Relaxed structures: Fm-3m Al(100) on Pm-3m NbO(100)

9 cells of Al(100) on 4 of NbO(100), with [01-1] along [010]; the film is strained by −0.2% and −0.2% in the plane and +0.4% along its normal. The learned potential PET-MAD placed the film on the substrate, for up to three pairs of terminations. DFT then relaxed up to 6 Å on each side of the interface, with the rest of the substrate held and the rest of the film rigid, and the same atoms of each slab alone.

The strained slab of Fm-3m Al(100) alone (Al54), relaxed in r2SCAN+rVV10:
54
Lattice="8.4168 0 0 0 8.4168 0 0 0 24" pbc="T T F"
Al 2.123 0.692 7.123
Al 4.929 0.691 7.123
Al 7.734 0.691 7.123
Al 2.123 3.497 7.123
Al 4.929 3.497 7.123
Al 7.734 3.497 7.123
Al 2.123 6.303 7.123
Al 4.929 6.303 7.123
Al 7.734 6.303 7.123
Al 0.72 2.095 9.073
Al 3.526 2.095 9.073
Al 6.331 2.095 9.073
Al 0.72 4.9 9.073
Al 3.526 4.9 9.073
Al 6.331 4.9 9.073
Al 0.72 7.706 9.073
Al 3.526 7.706 9.073
Al 6.331 7.706 9.073
Al 2.123 0.692 10.984
Al 4.929 0.692 10.984
Al 7.734 0.692 10.984
Al 2.123 3.497 10.984
Al 4.929 3.497 10.984
Al 7.734 3.497 10.984
Al 2.123 6.303 10.984
Al 4.929 6.303 10.984
Al 7.734 6.303 10.984
Al 0.72 2.095 13.013
Al 3.526 2.095 13.013
Al 6.332 2.095 13.013
Al 0.72 4.901 13.013
Al 3.526 4.901 13.013
Al 6.332 4.901 13.013
Al 0.72 7.706 13.013
Al 3.526 7.706 13.013
Al 6.332 7.706 13.013
Al 2.121 0.691 15.031
Al 4.927 0.691 15.031
Al 7.732 0.691 15.031
Al 2.121 3.496 15.031
Al 4.927 3.496 15.031
Al 7.732 3.496 15.031
Al 2.121 6.302 15.031
Al 4.927 6.302 15.031
Al 7.732 6.302 15.031
Al 0.719 2.092 17.064
Al 3.524 2.092 17.064
Al 6.33 2.092 17.064
Al 0.719 4.898 17.064
Al 3.524 4.898 17.064
Al 6.33 4.898 17.064
Al 0.719 7.703 17.064
Al 3.524 7.703 17.064
Al 6.33 7.703 17.064
